Relaxed crystal structures

CdIn4As4S (R3m), relaxed in r2SCAN:
{"group": "R3m", "cell": {"a": 4.295, "c": 52.5}, "sites": [["Cd", "3a", 0, 0, 0], ["In", "3a", 0, 0, 0.3984], ["In", "3a", 0, 0, 0.7988], ["In", "3a", 0, 0, 0.1996], ["In", "3a", 0, 0, 0.6004], ["As", "3a", 0, 0, 0.7481], ["As", "3a", 0, 0, 0.1489], ["As", "3a", 0, 0, 0.5497], ["As", "3a", 0, 0, 0.9504], ["S", "3a", 0, 0, 0.3505]]}

Cu2MgIn2S5 (C222), relaxed in r2SCAN:
{"group": "C222", "cell": {"a": 5.547, "b": 27.849, "c": 5.566}, "sites": [["Cu", "4g", 0, 0.601, 0], ["Cu", "4h", 0, 0.7004, 0.5], ["Mg", "2a", 0, 0, 0], ["Mg", "2c", 0.5, 0, 0.5], ["In", "4h", 0, 0.1019, 0.5], ["In", "4g", 0, 0.2005, 0], ["S", "8l", 0.2614, 0.0518, 0.2384], ["S", "8l", 0.722, 0.1509, 0.2493], ["S", "4k", 0.25, 0.25, 0.2779]]}
